Relaxed crystal structures

Al2MoO6 (C2), relaxed in r2SCAN:
{"group": "C2", "cell": {"a": 9.408, "b": 5.214, "c": 5.716, "beta": 93.76}, "sites": [["Mo", "2a", 0, 0.53, 0], ["Al", "4c", 0.2448, 0.1764, 0.3622], ["O", "4c", 0.0965, 0.324, 0.1955], ["O", "4c", 0.2816, 0.3558, 0.6078], ["O", "4c", 0.1167, 0.7195, 0.8432]]}

Al2MoO6 (P1), relaxed in r2SCAN:
{"group": "P1", "cell": {"a": 5.504, "b": 5.094, "c": 5.108, "alpha": 66.39, "beta": 100.83, "gamma": 97.28}, "sites": [["Al", "1a", 0.311, 0.9113, 0.4123], ["Al", "1a", 0.6063, 0.4455, 0.4309], ["Mo", "1a", 0, 0.53, 0], ["O", "1a", 0.1182, 0.1848, 0.1459], ["O", "1a", 0.1643, 0.7882, 0.7301], ["O", "1a", 0.3314, 0.628, 0.3072], ["O", "1a", 0.5814, 0.0998, 0.4608], ["O", "1a", 0.7339, 0.4671, 0.7706], ["O", "1a", 0.8441, 0.6382, 0.2159]]}

MoB2O6 (Cm), relaxed in r2SCAN:
{"group": "Cm", "cell": {"a": 4.354, "b": 13.66, "c": 3.875, "beta": 92.52}, "sites": [["Mo", "2a", 0.098, 0, 0.09], ["B", "4b", 0.0772, 0.2103, -0.1888], ["O", "4b", -0.0142, 0.132, 0.0007], ["O", "4b", 0.3783, 0.2165, -0.2787], ["O", "2a", 0.484, 0, 0.0712], ["O", "2a", 0.0351, 0, 0.5309]]}

MoB2O6 (C2), relaxed in r2SCAN:
{"group": "C2", "cell": {"a": 8.753, "b": 4.339, "c": 5.11, "beta": 91.15}, "sites": [["Mo", "2a", 0, 0.532, 0], ["B", "4c", 0.2426, 0.1858, 0.3737], ["O", "4c", 0.1006, 0.2884, 0.2196], ["O", "4c", 0.2633, 0.3622, 0.6008], ["O", "4c", 0.3719, 0.2631, 0.1769]]}

MoB2O6 (Cm), relaxed in r2SCAN:
{"group": "Cm", "cell": {"a": 9.265, "b": 7.419, "c": 4.038, "beta": 100.56}, "sites": [["Mo", "2a", 0, 0, 0], ["B", "4b", 0.2867, 0.162, -0.1146], ["O", "4b", 0.1544, 0.1719, -0.0166], ["O", "4b", 0.3642, 0.3167, -0.1352], ["O", "2a", 0.3459, 0, -0.1882], ["O", "2a", 0.0038, 0, 0.4216]]}

MoB2O6 (C2), relaxed in r2SCAN:
{"group": "C2", "cell": {"a": 13.378, "b": 4.366, "c": 5.752, "beta": 138.49}, "sites": [["Mo", "2a", 0, -0.196, 0], ["B", "4c", 0.1963, 0.1529, -0.0242], ["O", "4c", 0.0775, 0.0467, -0.1025], ["O", "4c", 0.2099, 0.4653, -0.0158], ["O", "4c", 0.1328, -0.4233, 0.3531]]}

BeMoSiO6 (P1), relaxed in r2SCAN:
{"group": "P1", "cell": {"a": 5.279, "b": 4.781, "c": 4.946, "alpha": 67.28, "beta": 97.71, "gamma": 95.22}, "sites": [["Be", "1a", 0.6116, 0.4444, 0.445], ["Mo", "1a", 0, 0.53, 0], ["Si", "1a", 0.3388, 0.923, 0.4331], ["O", "1a", 0.1402, 0.1617, 0.174], ["O", "1a", 0.1923, 0.8216, 0.739], ["O", "1a", 0.3559, 0.6315, 0.3502], ["O", "1a", 0.5941, 0.1119, 0.4648], ["O", "1a", 0.7576, 0.4546, 0.7635], ["O", "1a", 0.8329, 0.6439, 0.2153]]}

MoB2O6 (Cm), relaxed in r2SCAN:
{"group": "Cm", "cell": {"a": 4.295, "b": 14.546, "c": 3.797, "beta": 89.11}, "sites": [["Mo", "2a", -0.126, 0, -0.089], ["B", "4b", 0.0835, 0.2082, -0.1326], ["O", "4b", -0.0366, 0.1261, -0.0287], ["O", "4b", 0.3987, 0.2165, -0.1814], ["O", "2a", 0.48, 0, -0.0606], ["O", "2a", -0.0505, 0, 0.4551]]}

MoB2O6 (Cm), relaxed in r2SCAN:
{"group": "Im", "cell": {"a": 5.601, "b": 6.121, "c": 7.791, "beta": 82.03}, "sites": [["Mo", "2a", 0.48, 0, 0.303], ["B", "2a", 0.0283, 0, 0.1423], ["B", "2a", 0.0429, 0, -0.168], ["O", "2a", 0.1563, 0, -0.0198], ["O", "2a", 0.149, 0, 0.2841], ["O", "2a", -0.2164, 0, 0.161], ["O", "2a", 0.5066, 0, 0.5133], ["O", "4b", -0.0121, 0.1926, -0.239]]}
